Relaxed crystal structures

Sc4SeS5 (C2/m), relaxed in r2SCAN:
{"group": "C2/m", "cell": {"a": 16.129, "b": 3.733, "c": 7.649, "beta": 105.52}, "sites": [["Sc", "4i", 0.1811, 0, 0.1177], ["Sc", "4i", 0.495, 0, 0.7296], ["Se", "2a", 0, 0, 0], ["S", "2c", 0, 0, 0.5], ["S", "4i", 0.3386, 0, 0.1341], ["S", "4i", 0.3379, 0, 0.6741]]}

ScGeS3 (R-3), relaxed in r2SCAN:
{"group": "R-3", "cell": {"a": 6.331, "c": 19.584}, "sites": [["Sc", "6c", 0, 0, 0.3339], ["Ge", "6c", 0, 0, 0.0593], ["S", "18f", 0.3466, 0.0013, 0.0823]]}

ScSiS3 (R-3), relaxed in r2SCAN:
{"group": "R-3", "cell": {"a": 6.231, "c": 19.757}, "sites": [["Sc", "6c", 0, 0, 0.3337], ["Si", "6c", 0, 0, 0.0562], ["S", "18f", 0.3348, 0.0007, 0.0813]]}

Sc(SH)S (R3m), relaxed in r2SCAN:
{"group": "R3m", "cell": {"a": 3.808, "c": 18.929}, "sites": [["Sc", "3a", 0, 0, 0], ["S", "3a", 0, 0, 0.4108], ["S", "3a", 0, 0, 0.6008], ["H", "3a", 0, 0, 0.4833]]}

Sc(SH)S (P3m1), relaxed in r2SCAN:
{"group": "P3m1", "cell": {"a": 3.8, "c": 6.058}, "sites": [["Sc", "1a", 0, 0, 0], ["S", "1b", "1/3", "2/3", 0.2437], ["S", "1c", "2/3", "1/3", 0.7942], ["H", "1b", "1/3", "2/3", 0.4657]]}

Sc3In(SH)4S4 (P3m1), relaxed in r2SCAN:
{"group": "P3m1", "cell": {"a": 7.654, "c": 6.089}, "sites": [["In", "1a", 0, 0, 0.99], ["Sc", "3d", 0.5006, 0.4994, -0.011], ["S", "3d", 0.1689, 0.8311, 0.2338], ["S", "1c", "2/3", "1/3", 0.2314], ["S", "3d", 0.831, 0.169, 0.7818], ["S", "1b", "1/3", "2/3", 0.7891], ["H", "3d", 0.1656, 0.8344, 0.4547], ["H", "1c", "2/3", "1/3", 0.4522]]}

LiSc2(SH)S3 (Pm), relaxed in r2SCAN:
{"group": "Pm", "cell": {"a": 6.542, "b": 3.751, "c": 6.42, "beta": 91.48}, "sites": [["Sc", "1a", 0.992, 0, 0], ["Sc", "1b", 0.5119, 0.5, -0.0228], ["S", "1a", 0.3469, 0, 0.2066], ["S", "1b", 0.8304, 0.5, 0.2106], ["S", "1a", 0.6694, 0, 0.7588], ["S", "1b", 0.1657, 0.5, 0.7878], ["H", "1a", 0.3923, 0, 0.4124], ["Li", "1b", 0.85, 0.5, 0.5779]]}

Sc(SH)S (I41md), relaxed in HSEsol:
{"group": "I4_1md", "cell": {"a": 7.709, "c": 10.299}, "sites": [["Sc", "8b", 0, 0.227, 0], ["H", "8b", 0, 0.3484, 0.665], ["S", "8b", 0, 0.2112, 0.746], ["S", "8b", 0, 0.2711, 0.2393]]}

MgSc4(SH)2S6 (Imm2), relaxed in r2SCAN:
{"group": "Imm2", "cell": {"a": 7.527, "b": 7.678, "c": 10.611}, "sites": [["Mg", "2a", 0, 0, 0], ["Sc", "4d", 0, 0.2638, 0.6346], ["Sc", "4c", 0.2428, 0, 0.3825], ["S", "4d", 0, 0.2702, 0.8778], ["S", "4c", 0.261, 0, 0.1413], ["S", "4d", 0, 0.2276, 0.3999], ["S", "4c", 0.2261, 0, 0.6326], ["H", "4c", 0.3512, 0, 0.723]]}

MgSc8(SH)6S10 (C2), relaxed in r2SCAN:
{"group": "C2", "cell": {"a": 10.845, "b": 10.541, "c": 10.867, "beta": 89.23}, "sites": [["Mg", "2a", 0, 0.0058, 0], ["Sc", "4c", 0.1312, 0.6378, 0.138], ["Sc", "4c", 0.637, 0.6295, 0.6305], ["Sc", "4c", 0.8765, 0.3846, 0.1103], ["Sc", "4c", 0.3875, 0.3815, 0.6241], ["S", "4c", 0.1097, 0.3987, 0.118], ["S", "4c", 0.6177, 0.3965, 0.6102], ["S", "4c", 0.8878, 0.6341, 0.1081], ["S", "4c", 0.392, 0.6342, 0.6115], ["S", "4c", 0.1347, 0.8825, 0.1345], ["S", "4c", 0.8676, 0.1419, 0.1327], ["S", "4c", 0.6428, 0.8806, 0.6444], ["S", "4c", 0.3665, 0.1446, 0.6328], ["H", "4c", 0.8181, 0.717, 0.1721], ["H", "4c", 0.3297, 0.7221, 0.6768], ["H", "4c", 0.5712, 0.9618, 0.5823]]}

MgSc8(SH)6Se2S8 (C2), relaxed in r2SCAN:
{"group": "C2", "cell": {"a": 10.979, "b": 10.59, "c": 10.988, "beta": 89.38}, "sites": [["Mg", "2a", 0, 0.0241, 0], ["Sc", "4c", 0.1319, 0.6356, 0.1384], ["Sc", "4c", 0.6372, 0.6295, 0.6305], ["Sc", "4c", 0.8814, 0.387, 0.1124], ["Sc", "4c", 0.3865, 0.3803, 0.6186], ["S", "4c", 0.1109, 0.3985, 0.1151], ["S", "4c", 0.6153, 0.3966, 0.6114], ["S", "4c", 0.8913, 0.6342, 0.1067], ["S", "4c", 0.3935, 0.6329, 0.6084], ["Se", "4c", 0.1337, 0.8893, 0.1341], ["S", "4c", 0.8658, 0.146, 0.1356], ["S", "4c", 0.6434, 0.8805, 0.6437], ["S", "4c", 0.3642, 0.1439, 0.6342], ["H", "4c", 0.8237, 0.7153, 0.1728], ["H", "4c", 0.3276, 0.7157, 0.6741], ["H", "4c", 0.5738, 0.9567, 0.576]]}
